Relaxed structures: Pbam Ru5Si3(110) on Fm-3m Ag(110)

1 cell of Ru5Si3(110) on 4 of Ag(110), with [001] along [001]; the film is strained by +4.2% and +1.7% in the plane and −2.6% along its normal. The learned potential PET-MAD placed the film on the substrate, for up to three pairs of terminations. DFT then relaxed up to 6 Å on each side of the interface, with the rest of the substrate held and the rest of the film rigid, and the same atoms of each slab alone.

The interface (32 Ag, 30 Ru and 18 Si atoms), relaxed in r2SCAN+rVV10:
80
Lattice="0 4.0827 0 -11.5475 0 0 0 0 38.4" pbc="T T F"
Ag -10.104 2.042 7.261
Ag -7.217 2.042 7.261
Ag -4.33 2.042 7.261
Ag -1.443 2.042 7.261
Ag -11.545 0.001 8.584
Ag -8.658 0.001 8.584
Ag -5.771 0.001 8.584
Ag -2.884 0.001 8.584
Ag -10.1 2.042 10.084
Ag -7.213 2.042 10.084
Ag -4.326 2.042 10.084
Ag -1.439 2.042 10.084
Ag -8.66 0.001 11.507
Ag -5.773 0.001 11.507
Ag -2.886 0.001 11.507
Ag 0.001 0.001 11.507
Ag -7.242 2.041 12.935
Ag -4.314 2.042 12.932
Ag -10.12 2.041 13.031
Ag -1.405 2.041 13.012
Ag -5.77 0 14.289
Ag -2.854 0 14.338
Ag -8.694 4.081 14.422
Ag -11.541 4.082 14.535
Ag -7.25 2.04 15.771
Ag -4.293 2.042 15.801
Ag -1.37 2.042 16.012
Ag -10.121 2.036 16.071
Ag -5.713 4.082 17.024
Ag -2.878 0.004 17.087
Ag -8.691 4.076 17.314
Ag -0.02 4.077 17.592
Ru -7.199 2.033 18.522
Ru -9.853 2.033 19.08
Ru -4.27 2.031 19.097
Ru -1.389 2.029 19.329
Si -5.921 4.071 19.421
Si -2.766 4.069 19.436
Ru -8.209 4.075 20.02
Si -10.903 4.073 20.121
Ru -6.322 2.03 20.949
Si -2.88 2.03 21.232
Ru -4.385 4.072 21.207
Si -8.78 2.034 21.314
Ru -1.504 4.072 21.44
Ru -11.202 2.03 21.485
Si -6.782 4.071 22.271
Ru -9.359 4.076 22.506
Ru -4.54 2.03 22.976
Ru -7.466 2.031 23.483
Ru -1.673 2.03 23.46
Si -3.232 4.074 23.547
Si -0.161 4.077 23.542
Ru -10.357 2.041 23.997
Ru -5.606 4.072 24.48
Si -8.358 4.051 24.699
Ru -3.763 2.06 25.41
Ru -1.827 4.075 25.494
Si -6.188 2.026 25.726
Si -0.417 2.028 25.722
Ru -8.616 1.997 26.039
Ru -10.557 4.061 25.956
Si -4.17 0.008 26.623
Ru -6.783 4.061 26.975
Ru -2.009 2.029 27.419
Ru -4.939 2.027 27.946
Si -0.629 4.065 27.909
Ru -10.702 2.02 27.999
Si -9.15 4.063 27.97
Ru -7.818 2.024 28.494
Ru -3.015 4.069 28.742
Si -5.768 4.072 29.198
Ru -1.222 2.026 29.89
Si -3.671 2.03 30.023
Ru -10.889 4.065 29.964
Si -9.513 2.025 30.218
Ru -8.057 4.066 30.238
Ru -6.076 2.032 30.471
Si -1.783 4.068 30.92
Ru -4.224 4.069 31.164

The strained slab of Pbam Ru5Si3(110) alone (30 Ru and 18 Si atoms), relaxed in r2SCAN+rVV10:
48
Lattice="0 4.0827 0 -11.5475 0 0 0 0 25.6" pbc="T T F"
Ru -7.247 2.026 6.575
Ru -4.228 2.026 7.025
Si -5.824 4.068 6.967
Ru -9.825 2.026 7.132
Si -2.753 4.068 7.128
Ru -1.339 2.027 7.338
Ru -8.169 4.068 7.849
Si -10.957 4.067 8.04
Ru -6.309 2.026 8.825
Ru -4.452 4.067 8.997
Si -2.955 2.026 9.131
Si -8.792 2.029 9.257
Ru -1.603 4.067 9.341
Ru -11.248 2.025 9.449
Si -6.733 4.066 10.157
Ru -9.348 4.071 10.381
Ru -4.586 2.026 10.883
Ru -7.463 2.027 11.371
Ru -1.699 2.026 11.363
Si -3.247 4.069 11.399
Si -0.174 4.073 11.389
Ru -10.38 2.036 11.901
Ru -5.628 4.067 12.383
Si -8.381 4.047 12.603
Ru -3.786 2.056 13.314
Ru -1.849 4.071 13.398
Si -6.21 2.022 13.629
Si -0.439 2.023 13.626
Ru -8.638 1.992 13.942
Ru -10.579 4.057 13.86
Si -4.192 0.004 14.527
Ru -6.805 4.057 14.879
Ru -2.031 2.025 15.323
Si -0.651 4.06 15.813
Ru -10.724 2.016 15.903
Ru -4.961 2.022 15.85
Si -9.172 4.058 15.874
Ru -7.84 2.019 16.398
Ru -3.037 4.065 16.646
Si -5.79 4.068 17.102
Ru -1.244 2.022 17.794
Si -3.693 2.025 17.927
Ru -10.912 4.061 17.868
Si -9.535 2.02 18.122
Ru -8.079 4.062 18.142
Ru -6.098 2.028 18.375
Si -1.805 4.064 18.823
Ru -4.247 4.065 19.067

The interface (32 Ag, 30 Ru and 18 Si atoms), relaxed in r2SCAN+rVV10:
80
Lattice="0 4.0827 0 -11.5475 0 0 0 0 38.4" pbc="T T F"
Ag -10.104 2.042 7.233
Ag -7.217 2.042 7.233
Ag -4.33 2.042 7.233
Ag -1.443 2.042 7.233
Ag -11.545 0.001 8.556
Ag -8.658 0.001 8.556
Ag -5.771 0.001 8.556
Ag -2.884 0.001 8.556
Ag -10.1 2.042 10.056
Ag -7.213 2.042 10.056
Ag -4.326 2.042 10.056
Ag -1.439 2.042 10.056
Ag -8.66 0.001 11.479
Ag -5.773 0.001 11.479
Ag -2.886 0.001 11.479
Ag 0.001 0.001 11.479
Ag -7.266 2.041 12.929
Ag -4.347 2.042 12.917
Ag -10.133 2.041 12.967
Ag -1.443 2.041 12.954
Ag -5.834 0 14.296
Ag -2.912 4.082 14.313
Ag -8.736 4.082 14.409
Ag -0.026 4.082 14.428
Ag -7.34 2.04 15.818
Ag -4.437 2.04 15.799
Ag -1.45 2.04 15.887
Ag -10.179 2.04 15.965
Ag -5.927 4.081 17.06
Ag -2.994 4.081 17.051
Ag -8.716 4.081 17.304
Ag -0.036 4.08 17.352
Ru -7.089 2.038 18.821
Si -9.459 2.041 19.052
Si -2.948 2.038 19.083
Ru -0.21 2.038 19.269
Ru -4.533 4.081 19.271
Ru -1.736 4.079 19.526
Ru -9.069 0 20.105
Si -6.736 4.08 20.142
Ru -4.812 2.041 20.735
Ru -1.844 2.038 21.397
Si -0.218 4.081 21.393
Si -3.397 0.001 21.521
Ru -7.506 2.045 21.454
Ru -10.466 2.04 21.623
Ru -5.727 0.002 22.327
Si -8.57 4.068 22.5
Ru -3.909 2.051 23.207
Ru -1.945 4.079 23.39
Si -0.497 2.037 23.53
Si -6.331 2.041 23.588
Ru -8.775 2.013 23.846
Ru -10.717 4.078 23.763
Si -4.18 0.021 24.559
Ru -6.926 4.08 24.775
Ru -2.18 2.029 25.26
Si -9.288 0.007 25.756
Ru -10.833 2.042 25.782
Ru -5.061 2.046 25.781
Si -0.833 4.076 25.795
Ru -7.946 2.057 26.299
Ru -3.18 4.082 26.746
Si -5.945 0.006 26.985
Ru -1.322 2.043 27.692
Ru -10.917 4.082 27.765
Si -9.587 2.044 28.048
Si -3.8 2.043 27.961
Ru -8.138 0.005 28.222
Ru -6.236 2.049 28.355
Si -1.719 0.001 28.866
Ru -4.449 0.003 29.176
Ru -11.326 2.045 29.828
Si -9.89 0.005 30.084
Ru -2.607 2.042 30.125
Si -6.685 0.008 30.169
Ru -8.329 2.046 30.165
Ru -5.305 2.05 30.786
Ru -0.857 4.081 30.964
Si -3.309 4.08 31.231

The strained slab of Pbam Ru5Si3(110) alone (30 Ru and 18 Si atoms), relaxed in r2SCAN+rVV10:
48
Lattice="0 4.0827 0 -11.5475 0 0 0 0 25.6" pbc="T T F"
Ru -4.47 4.073 6.627
Ru -7.073 2.026 6.679
Si -3.111 2.031 6.746
Si -9.523 2.035 6.955
Ru -0.383 2.029 7.006
Ru -1.689 4.07 7.128
Ru -8.961 4.076 7.836
Si -6.55 4.069 7.775
Ru -4.915 2.03 8.446
Si -3.563 4.072 8.989
Ru -2.006 2.029 9.067
Si -0.319 4.071 9.101
Ru -7.566 2.044 9.193
Ru -10.582 2.03 9.325
Ru -5.802 4.075 10.073
Si -8.651 4.061 10.213
Ru -4.014 2.045 10.929
Ru -2.08 4.071 10.981
Si -0.644 2.027 11.238
Si -6.443 2.03 11.319
Ru -8.906 2.003 11.55
Ru -10.847 4.068 11.467
Si -4.31 0.011 12.263
Ru -7.056 4.07 12.479
Ru -2.311 2.019 12.964
Ru -10.963 2.032 13.485
Ru -5.192 2.037 13.484
Si -9.418 4.08 13.459
Si -0.963 4.067 13.499
Ru -8.076 2.047 14.003
Ru -3.31 4.072 14.45
Si -6.075 4.079 14.689
Ru -1.453 2.033 15.395
Ru -11.047 4.072 15.468
Si -3.931 2.034 15.665
Si -9.717 2.034 15.752
Ru -8.268 4.077 15.925
Ru -6.367 2.039 16.058
Si -1.849 4.074 16.57
Ru -4.58 4.075 16.88
Ru -11.457 2.035 17.532
Ru -2.737 2.033 17.829
Si -10.021 4.078 17.787
Ru -8.459 2.037 17.869
Si -6.815 4.081 17.873
Ru -5.435 2.04 18.489
Ru -0.988 4.071 18.668
Si -3.44 4.071 18.935

The interface (32 Ag, 30 Ru and 18 Si atoms), relaxed in r2SCAN+rVV10:
80
Lattice="0 4.0827 0 -11.5475 0 0 0 0 38.4" pbc="T T F"
Ag -10.104 2.042 7.358
Ag -7.217 2.042 7.358
Ag -4.33 2.042 7.358
Ag -1.443 2.042 7.358
Ag -11.545 0.001 8.681
Ag -8.658 0.001 8.681
Ag -5.771 0.001 8.681
Ag -2.884 0.001 8.681
Ag -10.1 2.042 10.181
Ag -7.213 2.042 10.181
Ag -4.326 2.042 10.181
Ag -1.439 2.042 10.181
Ag -8.66 0.001 11.604
Ag -5.773 0.001 11.604
Ag -2.886 0.001 11.604
Ag 0.001 0.001 11.604
Ag -4.335 2.044 13.022
Ag -10.1 2.042 13.086
Ag -7.24 2.044 13.079
Ag -1.422 2.043 13.066
Ag -5.803 0.005 14.445
Ag -2.87 0.003 14.421
Ag -11.541 0.001 14.509
Ag -8.669 0.002 14.571
Ag -4.385 2.049 15.852
Ag -10.038 2.039 16.011
Ag -7.232 2.049 16.015
Ag -1.444 2.042 16.021
Ag -3.035 0.003 17.163
Ag -5.803 0.018 17.265
Ag -11.399 4.078 17.294
Ag -8.581 4.08 17.567
Si -3.876 2.066 18.715
Ru -6.351 2.069 19.014
Ru -1.565 0.048 19.318
Ru -4.396 0.029 19.847
Ru -10.248 0.035 19.881
Si -8.794 2.075 19.92
Si -0.272 2.083 19.912
Ru -7.366 0.031 20.185
Ru -2.588 2.079 20.775
Si -5.284 2.074 21.125
Ru -0.763 0.034 21.735
Ru -10.421 2.075 21.875
Si -8.949 0.034 22.029
Si -3.207 0.039 22.052
Ru -7.614 2.074 22.224
Ru -5.678 0.035 22.313
Si -1.137 2.075 23.073
Ru -3.788 2.081 23.254
Ru -10.575 0.032 23.763
Si -6.165 2.079 24.244
Ru -7.71 0.031 24.271
Ru -1.938 0.036 24.27
Si -9.257 2.066 24.284
Ru -4.823 0.047 24.788
Ru -0.072 2.078 25.271
Si -2.824 2.058 25.49
Ru -9.776 0.067 26.201
Ru -7.84 2.081 26.285
Si -0.689 0.035 26.422
Si -6.497 0.04 26.512
Ru -5.036 2.078 26.722
Ru -3.109 0.027 26.809
Si -10.016 2.095 27.528
Ru -1.349 2.074 27.677
Ru -8.118 0.039 28.376
Ru -11.105 0.037 28.543
Si -6.812 2.081 28.614
Ru -5.152 0.033 28.679
Si -3.617 2.073 28.744
Ru -2.24 0.034 29.264
Ru -9.614 2.081 29.895
Si -0.541 2.087 29.956
Ru -5.517 2.074 30.616
Ru -6.872 0.033 30.701
Si -9.261 0.039 30.848
Si -4.024 0.033 30.959
Ru -0.115 0.048 31.086
Ru -2.7 2.074 31.068

The strained slab of Pbam Ru5Si3(110) alone (30 Ru and 18 Si atoms), relaxed in r2SCAN+rVV10:
48
Lattice="0 4.0827 0 -11.5475 0 0 0 0 25.6" pbc="T T F"
Si -3.736 2.081 6.651
Ru -6.152 2.08 6.861
Ru -1.747 0.039 7.115
Ru -10.253 0.038 7.7
Si -8.71 2.08 7.743
Si -0.297 2.08 7.69
Ru -4.406 0.039 7.778
Ru -7.358 0.039 8.033
Ru -2.541 2.081 8.689
Si -5.347 2.081 8.997
Ru -0.786 0.039 9.527
Ru -10.449 2.08 9.666
Si -9.002 0.038 9.852
Si -3.217 0.042 9.93
Ru -7.669 2.08 10.084
Ru -5.709 0.04 10.181
Si -1.099 2.08 10.916
Ru -3.815 2.085 11.115
Ru -10.624 0.035 11.595
Ru -7.734 0.035 12.121
Ru -1.962 0.04 12.12
Si -9.281 2.07 12.135
Si -6.189 2.083 12.095
Ru -4.846 0.051 12.639
Ru -0.095 2.082 13.121
Si -2.847 2.062 13.341
Ru -9.8 0.071 14.052
Ru -7.864 2.085 14.136
Si -0.712 0.039 14.273
Si -6.521 0.043 14.362
Ru -5.06 2.082 14.572
Ru -3.133 0.031 14.66
Si -10.04 2.099 15.379
Ru -1.373 2.078 15.528
Ru -8.142 0.043 16.227
Ru -11.128 0.041 16.394
Ru -5.175 0.037 16.53
Si -6.836 2.085 16.465
Si -3.641 2.077 16.595
Ru -2.264 0.037 17.114
Ru -9.637 2.085 17.745
Si -0.565 2.091 17.806
Ru -5.541 2.078 18.467
Ru -6.896 0.037 18.552
Si -9.285 0.043 18.698
Si -4.048 0.037 18.81
Ru -0.139 0.052 18.937
Ru -2.724 2.078 18.919
